Relaxed crystal structures

Zn(BF4)F (C2/c), relaxed in r2SCAN:
{"group": "C2/c", "cell": {"a": 6.831, "b": 8.1, "c": 7.023, "beta": 115.88}, "sites": [["Zn", "4b", 0, 0.5, 0], ["B", "4e", 0, 0.1626, 0.25], ["F", "8f", 0.1645, 0.063, 0.3964], ["F", "8f", 0.0868, 0.2626, 0.1423], ["F", "4e", 0, 0.5829, 0.25]]}
